Relaxed surfaces of CdHf (P4/nmm)

Miller indices refer to the conventional cell with roughly a = 3.2 Å, c = 25.9 Å. A slab's termination, or an adsorbate's site, needn't be the most stable one. Unless it was free, the lattice is the bulk crystal's, which may come from another functional.

A (001) slab (6 Cd and 6 Hf atoms), relaxed in r2SCAN:
12
Lattice="3.0654 0 0 0 3.0654 0 0 0 40.0924" pbc="T T F"
Cd 2.299 2.299 7.602
Cd 0.766 0.766 9.76
Hf 2.299 2.299 12.042
Hf 0.766 0.766 14.208
Cd 2.299 2.299 16.584
Hf 0.766 0.766 18.973
Hf 2.299 2.299 21.12
Cd 0.766 0.766 23.509
Hf 2.299 2.299 25.884
Hf 0.766 0.766 28.051
Cd 2.299 2.299 30.332
Cd 0.766 0.766 32.49

A (001) slab with O added as an adsorbate (24 Cd, 24 Hf and 1 O atoms), relaxed in r2SCAN with the first 24 atoms held:
49
Lattice="6.1309 0 0 0 6.1309 0 0 0 40.0924" pbc="T T F"
Cd 2.299 2.299 6.352
Cd 5.364 2.299 6.352
Cd 2.299 5.364 6.352
Cd 5.364 5.364 6.352
Cd 0.766 0.766 8.51
Cd 3.832 0.766 8.51
Cd 0.766 3.832 8.51
Cd 3.832 3.832 8.51
Hf 2.299 2.299 10.792
Hf 5.364 2.299 10.792
Hf 2.299 5.364 10.792
Hf 5.364 5.364 10.792
Hf 0.766 0.766 12.958
Hf 3.832 0.766 12.958
Hf 0.766 3.832 12.958
Hf 3.832 3.832 12.958
Cd 2.299 2.299 15.334
Cd 5.364 2.299 15.334
Cd 2.299 5.364 15.334
Cd 5.364 5.364 15.334
Hf 0.766 0.766 17.723
Hf 3.832 0.766 17.723
Hf 0.766 3.832 17.723
Hf 3.832 3.832 17.723
Hf 2.299 2.299 19.873
Hf 5.364 2.299 19.876
Hf 2.299 5.364 19.871
Hf 5.364 5.364 19.873
Cd 0.767 0.766 22.26
Cd 3.831 0.766 22.26
Cd 0.767 3.833 22.26
Cd 3.831 3.833 22.26
Hf 2.299 2.299 24.641
Hf 5.364 2.299 24.643
Hf 2.299 5.364 24.628
Hf 5.364 5.364 24.641
Hf 0.766 0.766 26.808
Hf 3.832 0.766 26.808
Hf 0.766 3.832 26.808
Hf 3.832 3.832 26.808
Cd 5.364 2.299 29.004
Cd 2.299 2.299 29.14
Cd 2.299 5.364 29.104
Cd 5.364 5.364 29.14
Cd 0.687 0.845 31.367
Cd 3.911 0.845 31.367
Cd 0.687 3.753 31.367
Cd 3.911 3.753 31.367
O 2.299 5.364 31.578

A (001) slab with O added as an adsorbate (24 Cd, 24 Hf and 1 O atoms), relaxed in r2SCAN with the first 24 atoms held:
49
Lattice="6.1309 0 0 0 6.1309 0 0 0 40.0924" pbc="T T F"
Cd 2.299 2.299 6.352
Cd 5.364 2.299 6.352
Cd 2.299 5.364 6.352
Cd 5.364 5.364 6.352
Cd 0.766 0.766 8.51
Cd 3.832 0.766 8.51
Cd 0.766 3.832 8.51
Cd 3.832 3.832 8.51
Hf 2.299 2.299 10.792
Hf 5.364 2.299 10.792
Hf 2.299 5.364 10.792
Hf 5.364 5.364 10.792
Hf 0.766 0.766 12.958
Hf 3.832 0.766 12.958
Hf 0.766 3.832 12.958
Hf 3.832 3.832 12.958
Cd 2.299 2.299 15.334
Cd 5.364 2.299 15.334
Cd 2.299 5.364 15.334
Cd 5.364 5.364 15.334
Hf 0.766 0.766 17.723
Hf 3.832 0.766 17.723
Hf 0.766 3.832 17.723
Hf 3.832 3.832 17.723
Hf 2.3 2.299 19.875
Hf 5.364 2.3 19.874
Hf 2.3 5.364 19.876
Hf 5.365 5.364 19.875
Cd 0.767 0.767 22.253
Cd 3.833 0.769 22.254
Cd 0.766 3.833 22.254
Cd 3.834 3.832 22.255
Hf 2.299 2.299 24.626
Hf 5.366 2.301 24.628
Hf 2.301 5.365 24.62
Hf 5.368 5.368 24.626
Hf 0.772 0.765 26.791
Hf 3.826 0.761 26.782
Hf 0.776 3.842 26.783
Hf 3.834 3.834 26.807
Cd 2.29 2.319 29.089
Cd 5.354 2.316 29.15
Cd 2.318 5.348 29.067
Cd 5.348 5.381 29.09
Cd 0.935 0.615 31.331
O 5.527 2.149 31.431
Cd 5.796 4.275 31.846
Cd 3.4 1.895 31.851
Cd 2.914 4.782 32.07

A (001) slab (24 Cd and 24 Hf atoms), relaxed in r2SCAN with the first 24 atoms held:
48
Lattice="6.1309 0 0 0 6.1309 0 0 0 40.0924" pbc="T T F"
Cd 2.299 2.299 6.352
Cd 5.364 2.299 6.352
Cd 2.299 5.364 6.352
Cd 5.364 5.364 6.352
Cd 0.766 0.766 8.51
Cd 3.832 0.766 8.51
Cd 0.766 3.832 8.51
Cd 3.832 3.832 8.51
Hf 2.299 2.299 10.792
Hf 5.364 2.299 10.792
Hf 2.299 5.364 10.792
Hf 5.364 5.364 10.792
Hf 0.766 0.766 12.958
Hf 3.832 0.766 12.958
Hf 0.766 3.832 12.958
Hf 3.832 3.832 12.958
Cd 2.299 2.299 15.334
Cd 5.364 2.299 15.334
Cd 2.299 5.364 15.334
Cd 5.364 5.364 15.334
Hf 0.766 0.766 17.723
Hf 3.832 0.766 17.723
Hf 0.766 3.832 17.723
Hf 3.832 3.832 17.723
Hf 2.299 2.299 19.873
Hf 5.364 2.299 19.873
Hf 2.299 5.364 19.873
Hf 5.364 5.364 19.873
Cd 0.766 0.766 22.254
Cd 3.831 0.766 22.255
Cd 0.766 3.832 22.254
Cd 3.831 3.831 22.255
Hf 2.298 2.299 24.626
Hf 5.364 2.299 24.626
Hf 2.297 5.364 24.626
Hf 5.364 5.364 24.626
Hf 0.765 0.766 26.786
Hf 3.83 0.766 26.793
Hf 0.765 3.831 26.786
Hf 3.83 3.831 26.793
Cd 2.327 2.299 29.1
Cd 5.334 2.298 29.098
Cd 2.326 5.363 29.099
Cd 5.333 5.364 29.099
Cd 0.766 0.765 31.193
Cd 0.757 3.831 31.193
Cd 3.834 2.31 31.84
Cd 3.823 5.376 31.842
